Relaxed point defects in Li4Ta3NbO12 (R3)

Each is one defect in a periodic cell, named by the atoms that it adds and removes. Nearby atoms may have rearranged, and its site needn't be the most stable one. Unless it was free, the lattice is the bulk crystal's, which may come from another functional.

Ge in place of one Nb atom (GeLi16Nb3O48Ta12, charge +2, atomic moments summing to 0.9 μB), loosely relaxed in r2SCAN:
80
Lattice="-10.2727 0 0 -5.1364 -8.8964 0 -5.1364 -2.9655 9.2128" pbc="T T T"
Li -2.635 -4.493 0.032
Li -7.852 -4.502 0.06
O -11.955 -2.819 0.496
O -12.217 -8.859 0.623
O -7.035 -8.84 0.611
O -14.429 -7.179 0.577
O -9.267 -7.207 0.57
O -11.944 -6.13 0.612
O -6.784 -6.077 0.616
O -9.699 -4.379 0.621
O -4.593 -4.234 0.613
O -6.87 -2.851 0.554
O -9.399 -1.682 0.612
O -4.262 -1.556 0.637
Ta -10.302 -5.954 1.559
Ta -5.146 -5.855 1.551
Ta -2.551 -1.493 1.551
Ta -7.776 -1.441 1.591
Li -12.864 -7.374 2.183
Li -7.702 -7.405 2.218
Li -10.246 -3.043 2.207
Li -5.115 -3.003 2.636
O -11.238 -1.393 2.804
O -13.744 -9.088 2.915
O -8.636 -9.114 2.871
O -10.948 -7.378 2.887
O -5.759 -7.403 2.858
O -8.721 -5.788 2.903
O -13.84 -5.732 2.872
O -11.18 -4.665 2.928
O -8.371 -2.93 2.91
O -3.166 -2.906 2.932
O -6.164 -1.358 2.91
O -6.074 -4.684 2.959
Ta -15.441 -8.965 3.781
Ta -10.283 -8.907 3.81
Ta -12.813 -4.47 3.88
Ta -7.758 -4.462 3.86
Li -5.203 -5.886 4.463
Li -2.625 -1.593 4.531
Li -10.269 -5.968 4.562
Li -7.71 -1.512 4.619
O -16.997 -8.88 5.087
O -9.306 -7.673 5.132
O -14.6 -7.603 5.145
O -9.649 -10.354 5.176
O -14.797 -10.347 5.217
O -7.08 -5.908 5.228
O -14.424 -4.311 5.171
O -6.792 -3.195 5.219
O -11.813 -8.679 5.257
O -12.181 -5.901 5.25
O -9.263 -4.321 5.253
O -11.93 -3.213 5.259
Ta -7.621 -7.547 6.021
Ta -13.025 -7.424 6.044
Ta -5.125 -2.999 6.138
Ta -10.292 -3.011 6.22
Li -10.182 -8.991 6.687
Li -7.666 -4.332 6.735
Li -15.365 -8.99 6.924
Li -12.766 -4.484 6.926
O -8.864 -6.272 7.327
O -16.443 -7.263 7.436
O -10.111 -6.766 7.435
O -16.309 -10.581 7.537
O -11.136 -10.569 7.497
O -8.329 -8.835 7.454
O -13.33 -8.734 7.52
O -13.724 -6.171 7.494
O -5.804 -4.394 7.499
O -13.843 -2.841 7.501
O -8.666 -2.756 7.478
O -10.887 -4.37 7.642
Nb -18 -10.385 8.442
Nb -15.43 -5.941 8.432
Nb -12.775 -10.391 8.465
Ge -10.453 -5.621 8.939
Li -10.258 -11.844 9.162
Li -15.434 -11.738 9.155

Zr in place of one Nb atom (Li16Nb3O48Ta12Zr, charge -1), loosely relaxed in r2SCAN:
80
Lattice="-10.2727 0 0 -5.1364 -8.8964 0 -5.1364 -2.9655 9.2128" pbc="T T T"
O -12.183 -8.843 0.62
O -7.035 -8.842 0.617
O -14.42 -7.272 0.605
O -9.286 -7.266 0.605
O -11.924 -6.112 0.609
O -6.787 -6.125 0.614
O -9.604 -4.402 0.612
O -11.844 -2.809 0.61
O -6.752 -2.835 0.648
O -9.365 -1.663 0.613
O -4.432 -4.426 0.651
O -4.219 -1.624 0.652
Ta -10.273 -5.93 1.547
Ta -5.131 -5.937 1.554
Ta -7.714 -1.483 1.553
Ta -2.566 -1.473 1.555
Li -12.845 -7.426 2.225
Li -7.683 -7.411 2.217
Li -5.136 -2.96 2.204
Li -10.278 -2.947 2.232
O -13.762 -9.102 2.92
O -8.611 -9.086 2.923
O -10.915 -7.359 2.907
O -5.774 -7.36 2.927
O -13.837 -5.791 2.924
O -8.704 -5.772 2.898
O -11.192 -4.648 2.898
O -6.056 -4.639 2.897
O -8.364 -2.906 2.928
O -3.222 -2.917 2.907
O -11.279 -1.322 2.923
O -6.133 -1.327 2.906
Ta -10.272 -8.903 3.844
Ta -12.845 -4.445 3.843
Ta -7.698 -4.447 3.843
Ta -15.41 -8.895 3.888
Li -15.39 -5.956 4.526
Li -10.273 -5.929 4.506
Li -7.734 -1.48 4.519
Li -2.553 -1.456 4.524
O -14.763 -10.326 5.222
O -9.621 -10.325 5.205
O -16.972 -8.732 5.219
O -11.848 -8.748 5.172
O -14.488 -7.621 5.222
O -9.361 -7.608 5.196
O -12.184 -5.874 5.198
O -7.034 -5.878 5.174
O -14.406 -4.29 5.2
O -9.272 -4.297 5.189
O -11.929 -3.15 5.173
O -6.786 -3.167 5.203
Ta -5.137 -2.966 6.146
Ta -12.801 -7.411 6.164
Ta -7.724 -7.372 6.157
Ta -10.295 -3.002 6.159
Li -15.407 -8.892 6.784
Li -10.281 -8.889 6.85
Li -7.694 -4.453 6.837
Li -12.831 -4.435 6.83
O -11.179 -10.576 7.492
O -16.315 -10.54 7.494
O -13.528 -8.852 7.501
O -8.371 -8.837 7.501
O -16.384 -7.285 7.5
O -11.327 -7.348 7.481
O -13.749 -6.11 7.492
O -8.516 -6.126 7.471
O -5.789 -4.384 7.501
O -10.972 -4.303 7.479
O -13.842 -2.818 7.492
O -8.692 -2.83 7.493
Nb -17.967 -10.374 8.437
Nb -12.851 -10.376 8.435
Nb -15.405 -5.941 8.438
Zr -10.27 -5.926 8.458
Li -7.7 -7.4 9.147
Li -12.821 -7.42 9.156
Li -10.287 -2.968 9.157
Li -5.136 -2.962 9.172

Zr in place of one Nb atom (Li16Nb3O48Ta12Zr, charge +1), loosely relaxed in r2SCAN:
80
Lattice="-10.2727 0 0 -5.1364 -8.8964 0 -5.1364 -2.9655 9.2128" pbc="T T T"
Li -7.612 -4.448 0.061
O -4.704 -4.637 0.24
O -7.048 -8.882 0.587
O -12.167 -8.812 0.639
O -14.446 -7.317 0.6
O -9.307 -7.247 0.587
O -11.946 -6.099 0.605
O -9.593 -4.391 0.629
O -11.844 -2.825 0.567
O -9.354 -1.663 0.61
O -6.878 -6.221 0.698
O -6.695 -2.761 0.667
O -4.232 -1.6 0.677
Ta -10.297 -5.925 1.542
Ta -5.228 -6.134 1.644
Ta -2.535 -1.494 1.55
Ta -7.712 -1.448 1.563
Li -12.83 -7.413 2.179
Li -7.789 -7.418 2.212
Li -10.235 -3.004 2.194
Li -5.229 -2.882 2.331
O -13.882 -5.729 2.807
O -6.062 -4.652 2.85
O -13.794 -9.06 2.922
O -8.618 -9.112 2.936
O -5.864 -7.43 2.907
O -10.919 -7.344 2.912
O -8.729 -5.765 2.907
O -11.202 -4.645 2.893
O -8.358 -2.889 2.917
O -3.266 -2.943 2.851
O -11.277 -1.397 2.898
O -6.187 -1.275 2.987
Ta -12.847 -4.424 3.82
Ta -7.717 -4.443 3.819
Ta -15.451 -8.997 3.873
Ta -10.26 -8.859 3.872
Li -10.28 -5.906 4.488
Li -5.188 -5.834 4.516
Li -7.662 -1.47 4.541
Li -7.753 -10.329 4.569
O -14.56 -7.515 5.111
O -11.92 -3.112 5.099
O -14.735 -10.271 5.237
O -9.631 -10.304 5.231
O -16.958 -8.726 5.21
O -9.353 -7.576 5.216
O -12.196 -5.882 5.207
O -7.025 -5.857 5.154
O -14.386 -4.295 5.19
O -9.27 -4.261 5.179
O -6.776 -3.175 5.191
O -11.799 -8.659 5.307
Ta -13.008 -7.395 6.055
Ta -7.708 -7.342 6.146
Ta -10.309 -2.977 6.132
Ta -5.134 -2.969 6.133
Li -12.887 -4.442 6.78
Li -7.652 -4.427 6.79
Li -10.184 -8.986 6.857
Li -15.471 -8.937 6.875
O -11.069 -4.31 7.368
O -16.311 -10.564 7.494
O -11.189 -10.621 7.5
O -13.417 -8.793 7.48
O -8.286 -8.832 7.484
O -16.338 -7.266 7.48
O -13.6 -6.174 7.541
O -8.492 -6.083 7.466
O -5.725 -4.415 7.484
O -13.837 -2.817 7.477
O -8.741 -2.827 7.507
O -10.737 -7.675 8.238
Nb -17.977 -10.388 8.432
Nb -12.848 -10.386 8.437
Nb -15.354 -5.948 8.451
Zr -10.205 -5.679 8.462
Li -7.644 -7.431 9.005
Li -5.137 -2.998 9.107
Li -15.435 -11.731 9.204

Zr in place of one Nb atom (Li16Nb3O48Ta12Zr, charge +3), loosely relaxed in r2SCAN:
80
Lattice="-10.2727 0 0 -5.1364 -8.8964 0 -5.1364 -2.9655 9.2128" pbc="T T T"
Li -7.855 -4.283 0.048
Li -10.297 -8.653 0.066
O -6.523 -5.738 0.312
O -4.534 -4.578 0.424
O -11.898 -2.769 0.512
O -12.17 -8.839 0.629
O -7.035 -8.765 0.613
O -14.418 -7.288 0.613
O -9.125 -7.117 0.583
O -11.891 -6.14 0.583
O -9.661 -4.328 0.636
O -6.727 -2.806 0.639
O -9.368 -1.653 0.579
O -4.226 -1.461 0.61
Ta -2.52 -1.437 1.536
Ta -10.287 -5.885 1.551
Ta -7.744 -1.462 1.554
Ta -5.027 -6.153 1.848
Li -12.728 -7.485 2.158
Li -10.24 -2.99 2.172
Li -7.875 -7.485 2.337
Li -5.243 -2.936 2.466
O -5.929 -7.456 2.839
O -3.265 -2.987 2.762
O -8.628 -9.157 2.94
O -13.815 -9.069 2.896
O -10.875 -7.363 2.857
O -13.777 -5.826 2.882
O -8.695 -5.773 2.884
O -6.029 -4.715 2.895
O -11.183 -4.647 2.901
O -8.362 -2.907 2.892
O -11.288 -1.393 2.87
O -6.205 -1.3 2.958
Ta -7.726 -4.443 3.822
Ta -15.448 -9.035 3.892
Ta -10.298 -8.884 3.853
Ta -12.802 -4.353 3.857
Li -10.285 -5.931 4.534
Li -7.676 -1.486 4.525
Li -7.783 -10.276 4.566
Li -5.24 -5.801 4.718
O -14.605 -7.506 5.066
O -11.942 -3.069 5.087
O -14.753 -10.288 5.215
O -9.644 -10.311 5.213
O -16.976 -8.726 5.18
O -9.386 -7.617 5.204
O -12.2 -5.869 5.215
O -7.088 -5.85 5.202
O -14.385 -4.285 5.166
O -9.282 -4.258 5.157
O -6.771 -3.17 5.157
O -11.828 -8.659 5.257
Ta -13.045 -7.393 6.002
Ta -7.752 -7.376 6.143
Ta -10.327 -2.996 6.126
Ta -5.146 -2.972 6.121
Li -10.141 -9.071 6.736
Li -12.907 -4.488 6.828
Li -7.693 -4.516 6.756
Li -15.502 -8.927 6.907
O -11.05 -4.352 7.336
O -13.403 -8.801 7.432
O -5.776 -4.402 7.449
O -8.7 -2.849 7.444
O -16.277 -10.6 7.516
O -11.159 -10.596 7.487
O -8.302 -8.87 7.472
O -16.387 -7.257 7.473
O -13.646 -6.202 7.525
O -8.637 -6.181 7.468
O -13.839 -2.84 7.473
Nb -12.865 -10.432 8.34
Nb -17.982 -10.417 8.423
Nb -15.415 -5.919 8.425
Zr -10.23 -5.633 8.568
O -10.669 -8.042 8.66
Li -17.891 -7.455 9.004
Li -5.131 -2.954 9.124

Zr in place of one Nb atom (Li16Nb3O48Ta12Zr, charge +2, atomic moments summing to 0.9 μB), loosely relaxed in r2SCAN:
80
Lattice="-10.2727 0 0 -5.1364 -8.8964 0 -5.1364 -2.9655 9.2128" pbc="T T T"
Li -10.298 -8.703 0.002
Li -7.749 -4.451 0.145
O -4.57 -4.577 0.345
O -11.862 -2.794 0.549
O -12.171 -8.835 0.62
O -7.035 -8.843 0.608
O -14.45 -7.3 0.6
O -9.277 -7.215 0.586
O -11.946 -6.118 0.597
O -6.834 -6.141 0.649
O -9.639 -4.375 0.629
O -6.691 -2.808 0.627
O -9.346 -1.669 0.59
O -4.226 -1.499 0.667
Ta -10.313 -5.921 1.547
Ta -7.712 -1.47 1.551
Ta -2.512 -1.473 1.562
Ta -5.245 -6.205 1.714
Li -12.826 -7.422 2.179
Li -7.841 -7.434 2.206
Li -10.244 -3.015 2.186
Li -5.23 -2.914 2.409
O -13.893 -5.76 2.832
O -6.061 -4.677 2.849
O -3.275 -2.956 2.811
O -13.807 -9.079 2.896
O -8.617 -9.117 2.943
O -5.909 -7.472 2.918
O -10.926 -7.353 2.898
O -8.734 -5.771 2.898
O -11.21 -4.651 2.891
O -8.352 -2.904 2.892
O -11.274 -1.408 2.9
O -6.189 -1.288 2.962
Ta -7.727 -4.452 3.818
Ta -12.861 -4.427 3.807
Ta -15.43 -9.044 3.9
Ta -10.272 -8.866 3.86
Li -10.294 -5.913 4.505
Li -7.651 -1.486 4.54
Li -7.767 -10.328 4.579
Li -5.193 -5.827 4.569
O -14.583 -7.526 5.095
O -11.929 -3.112 5.087
O -14.719 -10.28 5.236
O -9.644 -10.316 5.217
O -16.964 -8.741 5.209
O -9.368 -7.591 5.214
O -12.203 -5.881 5.201
O -7.045 -5.864 5.163
O -14.39 -4.293 5.182
O -9.275 -4.262 5.172
O -6.78 -3.182 5.176
O -11.805 -8.665 5.293
Ta -13.025 -7.396 6.028
Ta -7.72 -7.363 6.135
Ta -10.324 -2.98 6.115
Ta -5.148 -2.979 6.127
Li -10.168 -9.079 6.767
Li -12.899 -4.451 6.77
Li -7.673 -4.441 6.774
Li -15.472 -8.928 6.898
O -11.073 -4.304 7.353
O -16.314 -10.568 7.489
O -11.183 -10.615 7.492
O -13.381 -8.768 7.487
O -8.306 -8.844 7.475
O -16.36 -7.261 7.48
O -13.621 -6.175 7.521
O -8.548 -6.117 7.469
O -5.754 -4.412 7.473
O -13.848 -2.825 7.477
O -8.739 -2.82 7.5
Nb -17.984 -10.401 8.429
Nb -12.842 -10.388 8.428
O -10.444 -7.773 8.407
Nb -15.363 -5.935 8.436
Zr -10.19 -5.586 8.505
Li -17.822 -7.426 8.998
Li -5.14 -2.994 9.097

Mo in place of one Ta atom (Li16MoNb4O48Ta11, charge -1, atomic moments summing to 1.9 μB), loosely relaxed in r2SCAN:
80
Lattice="-10.2727 0 0 -5.1364 -8.8964 0 -5.1364 -2.9655 9.2128" pbc="T T T"
O -12.2 -8.857 0.587
O -7.025 -8.856 0.608
O -14.428 -7.261 0.602
O -9.277 -7.271 0.609
O -11.923 -6.118 0.611
O -6.786 -6.117 0.613
O -9.608 -4.423 0.628
O -4.474 -4.401 0.615
O -11.854 -2.818 0.604
O -6.715 -2.818 0.605
O -9.363 -1.672 0.612
O -4.22 -1.67 0.61
Ta -10.274 -5.951 1.59
Ta -5.134 -5.93 1.558
Ta -7.702 -1.49 1.561
Ta -2.573 -1.474 1.555
Li -12.811 -7.412 2.241
Li -7.704 -7.394 2.233
Li -10.267 -2.98 2.213
Li -5.128 -2.95 2.243
O -13.769 -9.084 2.895
O -8.603 -9.078 2.878
O -10.918 -7.361 2.914
O -5.785 -7.359 2.915
O -13.842 -5.779 2.906
O -8.697 -5.762 2.917
O -11.199 -4.645 2.909
O -6.049 -4.646 2.907
O -8.364 -2.908 2.901
O -3.201 -2.908 2.898
O -11.261 -1.329 2.9
O -6.151 -1.306 2.876
Ta -15.41 -8.899 3.848
Ta -10.235 -8.938 3.887
Ta -12.864 -4.444 3.868
Ta -7.684 -4.426 3.876
Li -10.262 -5.938 4.515
Li -5.145 -5.921 4.548
Li -7.674 -1.469 4.541
Li -2.591 -1.503 4.541
O -9.635 -10.295 5.121
O -14.754 -10.323 5.206
O -16.979 -8.748 5.195
O -11.85 -8.72 5.194
O -14.498 -7.612 5.207
O -9.351 -7.6 5.2
O -12.188 -5.87 5.212
O -7.061 -5.887 5.207
O -14.386 -4.278 5.183
O -9.281 -4.289 5.199
O -11.915 -3.16 5.205
O -6.811 -3.167 5.183
Ta -10.272 -2.964 6.149
Ta -12.849 -7.405 6.15
Ta -7.696 -7.425 6.159
Mo -5.162 -2.991 6.192
Li -15.399 -8.89 6.845
Li -10.26 -8.932 6.805
Li -12.863 -4.439 6.825
Li -7.673 -4.44 6.809
O -16.302 -10.57 7.503
O -11.195 -10.596 7.501
O -13.496 -8.83 7.5
O -8.38 -8.816 7.509
O -16.423 -7.302 7.5
O -11.259 -7.279 7.495
O -13.725 -6.138 7.513
O -8.611 -6.111 7.497
O -5.783 -4.464 7.487
O -10.936 -4.385 7.508
O -13.837 -2.758 7.45
O -8.705 -2.826 7.495
Nb -17.972 -10.378 8.449
Nb -12.839 -10.382 8.45
Nb -10.271 -5.935 8.439
Nb -15.411 -5.941 8.456
Li -12.859 -7.413 9.171
Li -7.693 -7.422 9.171
Li -10.277 -2.966 9.175
Li -5.137 -2.976 9.154

Mo in place of one Ta atom (Li16MoNb4O48Ta11, charge -3, atomic moments summing to 3.7 μB), loosely relaxed in r2SCAN:
80
Lattice="-10.2727 0 0 -5.1364 -8.8964 0 -5.1364 -2.9655 9.2128" pbc="T T T"
O -12.174 -8.856 0.601
O -7.036 -8.875 0.575
O -14.43 -7.288 0.606
O -9.296 -7.271 0.626
O -11.923 -6.105 0.624
O -6.798 -6.106 0.618
O -9.594 -4.421 0.62
O -4.496 -4.444 0.586
O -11.851 -2.829 0.611
O -6.718 -2.812 0.604
O -9.354 -1.657 0.598
O -4.211 -1.643 0.622
Ta -5.116 -5.953 1.581
Ta -10.274 -5.929 1.617
Ta -7.705 -1.489 1.567
Ta -2.555 -1.479 1.58
Li -12.807 -7.397 2.237
Li -7.718 -7.379 2.23
Li -10.287 -2.987 2.249
Li -5.127 -2.967 2.252
O -13.758 -9.084 2.892
O -8.601 -9.074 2.876
O -10.927 -7.371 2.909
O -5.808 -7.382 2.899
O -13.833 -5.793 2.866
O -8.706 -5.781 2.917
O -11.184 -4.651 2.913
O -6.053 -4.654 2.891
O -8.38 -2.912 2.87
O -3.22 -2.917 2.882
O -11.26 -1.32 2.894
O -6.143 -1.326 2.879
Ta -15.384 -8.896 3.888
Ta -10.237 -8.94 3.893
Ta -12.887 -4.451 3.912
Ta -7.682 -4.397 3.891
Li -10.28 -5.927 4.499
Li -2.578 -1.504 4.548
Li -5.132 -5.911 4.568
Li -7.691 -1.494 4.581
O -9.606 -10.283 5.129
O -14.776 -10.336 5.185
O -11.85 -8.756 5.185
O -16.988 -8.744 5.196
O -14.5 -7.608 5.19
O -9.354 -7.592 5.196
O -12.186 -5.907 5.171
O -7.051 -5.895 5.192
O -14.369 -4.349 5.153
O -9.297 -4.314 5.191
O -11.928 -3.15 5.178
O -6.859 -3.182 5.152
Ta -12.808 -7.432 6.185
Ta -7.706 -7.415 6.163
Ta -10.276 -3.004 6.191
Mo -5.138 -2.963 6.241
Li -15.393 -8.89 6.843
Li -10.263 -8.915 6.82
Li -12.88 -4.438 6.791
Li -7.67 -4.396 6.798
O -11.275 -7.266 7.437
O -16.295 -10.544 7.491
O -11.225 -10.542 7.5
O -13.536 -8.809 7.492
O -8.378 -8.82 7.505
O -16.415 -7.302 7.492
O -13.738 -6.123 7.499
O -8.58 -6.108 7.489
O -5.785 -4.453 7.497
O -10.975 -4.356 7.478
O -13.795 -2.771 7.487
O -8.718 -2.81 7.471
Nb -17.954 -10.381 8.463
Nb -12.827 -10.353 8.485
Nb -15.415 -5.944 8.469
Nb -10.229 -5.916 8.48
Li -5.133 -2.961 9.138
Li -15.382 -11.843 9.167
Li -17.971 -7.433 9.185
Li -12.843 -7.406 9.157

Mo in place of one Ta atom (Li16MoNb4O48Ta11, charge -2, atomic moments summing to 2.8 μB), loosely relaxed in r2SCAN:
80
Lattice="-10.2727 0 0 -5.1364 -8.8964 0 -5.1364 -2.9655 9.2128" pbc="T T T"
O -12.184 -8.856 0.603
O -7.025 -8.857 0.607
O -14.437 -7.27 0.597
O -9.294 -7.27 0.626
O -11.92 -6.108 0.623
O -6.791 -6.111 0.614
O -9.605 -4.416 0.628
O -4.471 -4.402 0.607
O -11.857 -2.817 0.603
O -6.715 -2.817 0.599
O -9.356 -1.66 0.604
O -4.22 -1.669 0.608
Ta -10.273 -5.932 1.619
Ta -5.132 -5.931 1.551
Ta -7.703 -1.496 1.566
Ta -2.573 -1.474 1.555
Li -12.806 -7.408 2.227
Li -7.722 -7.383 2.225
Li -10.281 -2.998 2.225
Li -5.13 -2.96 2.252
O -13.764 -9.082 2.894
O -8.601 -9.08 2.872
O -10.929 -7.366 2.915
O -5.791 -7.367 2.906
O -13.836 -5.802 2.872
O -8.707 -5.777 2.922
O -11.19 -4.651 2.919
O -6.05 -4.655 2.89
O -8.378 -2.907 2.876
O -3.201 -2.906 2.896
O -11.258 -1.332 2.897
O -6.149 -1.317 2.884
Ta -15.409 -8.899 3.845
Ta -10.231 -8.934 3.892
Ta -12.9 -4.461 3.886
Ta -7.678 -4.398 3.891
Li -10.264 -5.928 4.495
Li -5.145 -5.906 4.548
Li -2.592 -1.509 4.545
Li -7.669 -1.488 4.555
O -9.616 -10.279 5.135
O -14.747 -10.323 5.2
O -16.979 -8.749 5.193
O -11.851 -8.735 5.199
O -14.497 -7.609 5.2
O -9.352 -7.591 5.201
O -12.162 -5.895 5.207
O -7.058 -5.893 5.202
O -14.356 -4.346 5.152
O -9.298 -4.3 5.199
O -11.91 -3.157 5.199
O -6.855 -3.184 5.154
Ta -12.846 -7.409 6.149
Ta -10.271 -2.962 6.148
Ta -7.699 -7.425 6.16
Mo -5.135 -2.966 6.241
Li -10.254 -8.935 6.808
Li -12.882 -4.438 6.794
Li -7.665 -4.416 6.792
Li -15.401 -8.887 6.852
O -16.282 -10.564 7.494
O -11.243 -10.555 7.497
O -13.517 -8.81 7.506
O -8.372 -8.816 7.508
O -16.421 -7.295 7.495
O -11.254 -7.287 7.496
O -13.723 -6.132 7.508
O -8.608 -6.102 7.494
O -5.774 -4.454 7.496
O -10.949 -4.39 7.505
O -13.795 -2.765 7.483
O -8.716 -2.837 7.506
Nb -10.273 -5.933 8.433
Nb -17.95 -10.382 8.465
Nb -12.855 -10.367 8.462
Nb -15.41 -5.941 8.471
Li -5.136 -2.96 9.143
Li -15.401 -11.848 9.178
Li -17.961 -7.43 9.175
Li -12.867 -7.414 9.17

Mo in place of one Ta atom (Li16MoNb4O48Ta11, atomic moments summing to 0.9 μB), loosely relaxed in r2SCAN:
80
Lattice="-10.2727 0 0 -5.1364 -8.8964 0 -5.1364 -2.9655 9.2128" pbc="T T T"
O -12.193 -8.862 0.609
O -7.071 -8.829 0.618
O -14.434 -7.263 0.603
O -9.343 -7.217 0.631
O -11.928 -6.123 0.586
O -6.806 -6.13 0.625
O -9.684 -4.416 0.594
O -4.478 -4.406 0.613
O -11.862 -2.792 0.598
O -6.719 -2.826 0.608
O -9.36 -1.686 0.615
O -4.231 -1.673 0.617
Mo -10.268 -5.982 1.558
Ta -5.144 -5.93 1.559
Ta -7.701 -1.492 1.56
Ta -2.583 -1.48 1.556
Li -12.835 -7.422 2.21
Li -10.277 -2.985 2.212
Li -5.135 -2.966 2.219
Li -7.694 -7.402 2.252
O -13.762 -9.096 2.905
O -8.631 -9.091 2.903
O -10.934 -7.373 2.914
O -5.779 -7.361 2.92
O -13.837 -5.783 2.895
O -8.699 -5.74 2.88
O -11.19 -4.69 2.884
O -6.048 -4.649 2.908
O -8.361 -2.906 2.918
O -3.202 -2.92 2.909
O -11.273 -1.325 2.901
O -6.143 -1.333 2.904
Ta -15.407 -8.904 3.849
Ta -12.829 -4.469 3.836
Ta -10.279 -8.897 3.855
Ta -7.704 -4.445 3.852
Li -10.262 -5.938 4.5
Li -5.147 -5.941 4.527
Li -7.7 -1.49 4.527
Li -2.571 -1.487 4.527
O -14.758 -10.325 5.212
O -9.625 -10.335 5.196
O -16.977 -8.746 5.198
O -11.844 -8.745 5.206
O -14.493 -7.619 5.211
O -9.363 -7.619 5.201
O -12.188 -5.885 5.204
O -7.068 -5.881 5.192
O -14.396 -4.309 5.188
O -9.264 -4.286 5.21
O -11.914 -3.178 5.193
O -6.774 -3.167 5.203
Ta -12.845 -7.415 6.147
Ta -7.704 -7.42 6.143
Ta -10.277 -2.964 6.147
Ta -5.109 -2.992 6.14
Li -15.411 -8.894 6.846
Li -10.251 -8.88 6.797
Li -12.83 -4.445 6.835
Li -7.697 -4.448 6.823
O -16.309 -10.585 7.507
O -11.168 -10.553 7.48
O -13.503 -8.832 7.525
O -8.373 -8.824 7.494
O -16.422 -7.257 7.474
O -11.273 -7.282 7.498
O -13.736 -6.13 7.504
O -8.615 -6.124 7.495
O -10.927 -4.388 7.506
O -5.795 -4.376 7.502
O -13.844 -2.81 7.489
O -8.709 -2.813 7.52
Nb -12.788 -10.385 8.42
Nb -10.275 -5.942 8.44
Nb -17.969 -10.353 8.468
Nb -15.399 -5.943 8.455
Li -7.695 -7.397 9.146
Li -10.304 -2.992 9.138
Li -12.861 -7.426 9.181
Li -15.398 -2.981 9.185
